Relaxed structures: F-43m ZnSe(100) on P21/c NdS2(100)

4 cells of ZnSe(100) on 2 of NdS2(100), with [01-1] along [001]; the film is strained by +1.1% and +0.7% in the plane and −0.9% along its normal. The learned potential PET-MAD placed the film on the substrate, for up to three pairs of terminations. DFT then relaxed up to 6 Å on each side of the interface, with the rest of the substrate held and the rest of the film rigid, and the same atoms of each slab alone.

The interface (24 Nd, 48 S, 28 Se and 28 Zn atoms), relaxed in r2SCAN+rVV10:
128
Lattice="0 8.0378 0 -8.0703 0 0 0 0 56" pbc="T T F"
S -6.995 1.015 7.059
S -2.96 1.015 7.059
S -7.126 5.035 7.062
S -3.091 5.035 7.062
Nd -4.87 2.971 7.894
Nd -0.835 2.971 7.894
Nd -5.216 6.991 7.893
Nd -1.181 6.991 7.893
S -6.675 3.16 10.134
S -2.639 3.16 10.134
S -7.451 7.18 10.135
S -3.416 7.18 10.135
S -4.66 0.851 10.177
S -0.625 0.851 10.177
S -5.429 4.869 10.177
S -1.394 4.869 10.177
Nd -6.903 1.036 12.445
Nd -2.868 1.036 12.445
Nd -7.22 5.054 12.445
Nd -3.185 5.054 12.445
S -4.999 3.005 13.185
S -0.964 3.005 13.185
S -5.089 7.024 13.185
S -1.054 7.024 13.185
S -7.016 1.003 15.34
S -2.981 1.003 15.34
S -7.106 5.022 15.34
S -3.071 5.022 15.34
Nd -4.885 2.973 16.081
Nd -0.85 2.973 16.081
Nd -5.203 6.992 16.081
Nd -1.167 6.992 16.081
S -4.662 0.858 18.332
S -0.626 0.858 18.332
S -6.679 3.153 18.292
S -2.644 3.153 18.292
S -5.426 4.877 18.332
S -1.391 4.877 18.332
S -7.444 7.172 18.292
S -3.409 7.172 18.292
Nd -6.903 1.038 20.544
Nd -2.868 1.038 20.544
Nd -7.22 5.057 20.544
Nd -3.185 5.057 20.544
S -4.999 3.008 21.284
S -0.964 3.008 21.284
S -5.089 7.027 21.284
S -1.054 7.027 21.284
S -7.016 1.006 23.439
S -2.981 1.006 23.439
S -7.106 5.025 23.439
S -3.071 5.025 23.439
Nd -4.885 2.976 24.179
Nd -0.85 2.976 24.179
Nd -5.203 6.995 24.179
Nd -1.167 6.995 24.179
S -0.609 0.864 26.429
S -6.684 3.144 26.39
S -2.643 3.161 26.412
S -5.444 4.882 26.429
S -7.438 7.163 26.389
S -3.409 7.179 26.412
S -4.682 0.868 26.456
S -1.37 4.887 26.455
Nd -2.894 1.07 28.641
Nd -3.156 5.091 28.641
Nd -6.876 1.029 28.662
Nd -7.244 5.05 28.663
S -0.931 2.891 29.446
S -5.029 3.145 29.445
S -5.119 6.91 29.446
S -1.021 7.163 29.445
Zn -0.962 1.009 31.232
Zn -5.087 5.007 31.232
Se -3.211 1.017 31.841
Se -2.838 5.035 31.84
Se -6.804 1.005 31.876
Se -7.315 5.024 31.877
Zn -3.028 3.025 33.248
Zn -3.018 7.044 33.246
Zn -7.065 3.014 33.272
Zn -7.052 7.033 33.27
Se -5.04 3.035 34.669
Se -1.016 3.008 34.671
Se -5.03 7.027 34.67
Se -1.007 7.054 34.668
Zn -5.039 1.012 36.06
Zn -1.006 1.012 36.078
Zn -5.038 5.031 36.078
Zn -1.005 5.032 36.06
Se -7.058 1.012 37.461
Se -3.022 1.012 37.461
Se -7.058 5.031 37.461
Se -3.022 5.031 37.461
Zn -7.058 3.021 38.864
Zn -3.023 3.021 38.864
Zn -7.058 7.04 38.864
Zn -3.023 7.04 38.864
Se -5.04 3.022 40.257
Se -1.005 3.022 40.257
Se -5.04 7.041 40.257
Se -1.005 7.041 40.257
Zn -5.041 1.012 41.659
Zn -1.006 1.012 41.659
Zn -5.041 5.031 41.659
Zn -1.006 5.031 41.659
Se -7.058 1.012 43.052
Se -3.022 1.012 43.052
Se -7.058 5.031 43.052
Se -3.022 5.031 43.052
Zn -7.058 3.021 44.455
Zn -3.023 3.021 44.455
Zn -7.058 7.04 44.455
Zn -3.023 7.04 44.455
Se -0.995 3.021 45.848
Se -5.031 7.04 45.848
Se -5.051 3.021 45.851
Se -1.016 7.04 45.851
Zn -5.038 1.011 47.267
Zn -1.004 1.013 47.269
Zn -5.039 5.032 47.269
Zn -1.003 5.03 47.267
Se -7.055 0.782 48.713
Se -3.022 1.243 48.714
Se -3.02 4.801 48.713
Se -7.057 5.262 48.714
Zn -7.067 3.022 48.825
Zn -3.032 7.041 48.825

The strained slab of F-43m ZnSe(100) alone (28 Se and 28 Zn atoms), relaxed in r2SCAN+rVV10:
56
Lattice="0 8.0378 0 -8.0703 0 0 0 0 30.24" pbc="T T F"
Zn -1.004 1.017 6.544
Zn -5.038 5.037 6.545
Se -6.826 1.016 6.66
Se -3.251 1.017 6.661
Se -7.286 5.035 6.661
Se -2.791 5.035 6.661
Zn -7.054 3.025 8.112
Zn -3.02 3.026 8.113
Zn -7.055 7.045 8.113
Zn -3.019 7.045 8.113
Se -5.037 3.039 9.529
Se -1.001 3.013 9.529
Se -5.037 7.031 9.529
Se -1.002 7.058 9.53
Zn -5.033 1.016 10.919
Zn -0.998 1.016 10.936
Zn -5.033 5.035 10.936
Zn -0.998 5.035 10.919
Se -7.051 1.015 12.319
Se -3.016 1.015 12.319
Se -7.051 5.034 12.319
Se -3.016 5.034 12.319
Zn -7.052 3.025 13.721
Zn -3.016 3.025 13.721
Zn -7.052 7.043 13.721
Zn -3.016 7.043 13.721
Se -5.033 3.025 15.114
Se -0.998 3.025 15.114
Se -5.033 7.044 15.114
Se -0.998 7.044 15.114
Zn -5.034 1.015 16.517
Zn -0.999 1.015 16.517
Zn -5.034 5.034 16.517
Zn -0.999 5.034 16.517
Se -7.051 1.015 17.91
Se -3.016 1.015 17.91
Se -7.051 5.034 17.91
Se -3.016 5.034 17.91
Zn -7.052 3.025 19.312
Zn -3.016 3.025 19.312
Zn -7.052 7.043 19.312
Zn -3.016 7.043 19.312
Se -5.045 3.024 20.708
Se -0.989 3.024 20.706
Se -5.024 7.043 20.706
Se -1.01 7.043 20.708
Zn -5.032 1.014 22.125
Zn -0.997 1.016 22.126
Zn -5.032 5.035 22.126
Zn -0.996 5.033 22.125
Se -7.049 0.786 23.57
Se -3.015 1.246 23.571
Se -3.013 4.804 23.57
Se -7.051 5.265 23.571
Zn -7.06 3.025 23.683
Zn -3.025 7.044 23.683

The interface (24 Nd, 48 S, 28 Se and 28 Zn atoms), relaxed in r2SCAN+rVV10:
128
Lattice="0 8.0378 0 -8.0703 0 0 0 0 60.48" pbc="T T F"
S -6.995 1.015 7.796
S -2.96 1.015 7.796
S -7.126 5.035 7.799
S -3.091 5.035 7.799
Nd -4.87 2.971 8.631
Nd -0.835 2.971 8.631
Nd -5.216 6.991 8.63
Nd -1.181 6.991 8.63
S -4.66 0.851 10.914
S -0.625 0.851 10.914
S -6.675 3.16 10.871
S -2.639 3.16 10.871
S -5.429 4.869 10.914
S -1.394 4.869 10.914
S -7.451 7.18 10.872
S -3.416 7.18 10.872
Nd -6.903 1.036 13.182
Nd -2.868 1.036 13.182
Nd -7.22 5.054 13.182
Nd -3.185 5.054 13.182
S -4.999 3.005 13.923
S -0.964 3.005 13.923
S -5.089 7.024 13.923
S -1.054 7.024 13.923
S -7.016 1.003 16.077
S -2.981 1.003 16.077
S -7.106 5.022 16.077
S -3.071 5.022 16.077
Nd -4.885 2.973 16.817
Nd -0.85 2.973 16.817
Nd -5.203 6.992 16.817
Nd -1.167 6.992 16.817
S -6.679 3.153 19.029
S -2.644 3.153 19.029
S -7.444 7.172 19.029
S -3.409 7.172 19.029
S -4.662 0.858 19.069
S -0.626 0.858 19.069
S -5.426 4.877 19.069
S -1.391 4.877 19.069
Nd -6.903 1.038 21.281
Nd -2.868 1.038 21.281
Nd -7.22 5.057 21.281
Nd -3.185 5.057 21.281
S -4.999 3.008 22.021
S -0.964 3.008 22.021
S -5.089 7.027 22.021
S -1.054 7.027 22.021
S -7.016 1.006 24.176
S -2.981 1.006 24.176
S -7.106 5.025 24.176
S -3.071 5.025 24.176
Nd -4.885 2.976 24.916
Nd -0.85 2.976 24.916
Nd -5.203 6.995 24.916
Nd -1.167 6.995 24.916
S -6.696 3.148 27.126
S -2.642 3.139 27.14
S -7.444 7.157 27.14
S -3.391 7.166 27.126
S -4.63 0.865 27.184
S -0.632 0.854 27.18
S -5.456 4.884 27.184
S -1.384 4.872 27.18
Nd -6.858 1.063 29.314
Nd -3.225 5.082 29.315
Nd -2.828 1.041 29.445
Nd -7.255 5.06 29.446
S -4.97 3.01 30.16
S -5.112 7.031 30.159
S -0.907 2.955 30.257
S -1.105 6.972 30.257
Se -3.631 0.98 32.629
Se -6.427 5 32.627
Zn -3.061 2.518 34.248
Zn -6.994 3.453 34.24
Zn -3.045 7.473 34.237
Zn -6.979 6.538 34.252
Se -0.99 2.981 35.477
Se -0.983 7.001 35.477
Se -5.027 2.984 35.658
Se -5.011 7.001 35.658
Zn -0.953 0.972 36.941
Zn -1.017 4.991 36.939
Zn -5.034 0.973 37.039
Zn -5.005 4.992 37.04
Se -7.058 0.972 38.39
Se -2.969 0.973 38.37
Se -7.071 4.992 38.37
Se -2.98 4.991 38.39
Zn -7.037 2.982 39.779
Zn -3.002 2.982 39.779
Zn -7.037 7.001 39.779
Zn -3.002 7.001 39.779
Se -5.019 2.982 41.173
Se -0.983 2.982 41.173
Se -5.019 7.001 41.173
Se -0.983 7.001 41.173
Zn -5.019 0.972 42.575
Zn -0.984 0.972 42.575
Zn -5.019 4.991 42.575
Zn -0.984 4.991 42.575
Se -7.036 0.973 43.968
Se -3.001 0.973 43.968
Se -7.036 4.992 43.968
Se -3.001 4.992 43.968
Zn -7.037 2.982 45.371
Zn -3.002 2.982 45.371
Zn -7.037 7.001 45.371
Zn -3.002 7.001 45.371
Se -5.019 2.982 46.764
Se -0.983 2.982 46.764
Se -5.019 7.001 46.764
Se -0.983 7.001 46.764
Zn -5.018 0.995 48.158
Zn -0.982 0.951 48.161
Zn -5.017 4.969 48.161
Zn -0.983 5.014 48.158
Se -7.033 0.975 49.572
Se -3.002 0.978 49.571
Se -7.037 4.997 49.571
Se -2.998 4.993 49.572
Zn -7.541 2.99 50.872
Zn -2.492 2.987 50.878
Zn -6.527 7.006 50.878
Zn -3.506 7.009 50.872
Se -0.979 2.966 52.594
Se -5.014 6.985 52.594

The strained slab of F-43m ZnSe(100) alone (28 Se and 28 Zn atoms), relaxed in r2SCAN+rVV10:
56
Lattice="0 8.0378 0 -8.0703 0 0 0 0 33.6" pbc="T T F"
Se -3.005 0.962 6.763
Se -7.04 4.981 6.763
Zn -3 2.455 8.498
Zn -7.035 3.49 8.499
Zn -7.035 6.473 8.498
Zn -3 7.508 8.498
Se -5.018 2.973 9.801
Se -0.983 2.972 9.801
Se -5.018 6.991 9.801
Se -0.982 6.992 9.8
Zn -5.045 0.963 11.215
Zn -0.953 0.963 11.214
Zn -4.988 4.982 11.215
Zn -1.01 4.982 11.215
Se -7.034 0.963 12.619
Se -2.999 0.963 12.593
Se -7.034 4.982 12.593
Se -2.999 4.982 12.619
Zn -7.032 2.972 14.004
Zn -2.997 2.972 14.004
Zn -7.032 6.991 14.004
Zn -2.997 6.991 14.004
Se -5.014 2.973 15.397
Se -0.979 2.973 15.397
Se -5.014 6.991 15.397
Se -0.979 6.991 15.397
Zn -5.015 0.963 16.8
Zn -0.98 0.963 16.8
Zn -5.015 4.982 16.8
Zn -0.98 4.982 16.8
Se -7.031 0.963 18.193
Se -2.996 0.963 18.193
Se -7.031 4.982 18.193
Se -2.996 4.982 18.193
Zn -7.032 2.972 19.595
Zn -2.997 2.972 19.595
Zn -7.032 6.991 19.595
Zn -2.997 6.991 19.595
Se -5.014 2.973 20.988
Se -0.979 2.973 20.988
Se -5.014 6.991 20.988
Se -0.979 6.991 20.988
Zn -0.977 0.941 22.385
Zn -5.013 0.985 22.382
Zn -5.012 4.96 22.385
Zn -0.978 5.004 22.382
Se -7.029 0.965 23.797
Se -2.997 0.968 23.795
Se -7.032 4.987 23.795
Se -2.993 4.984 23.797
Zn -7.537 2.98 25.097
Zn -2.487 2.977 25.102
Zn -6.523 6.996 25.102
Zn -3.501 6.999 25.097
Se -0.974 2.957 26.818
Se -5.009 6.976 26.818
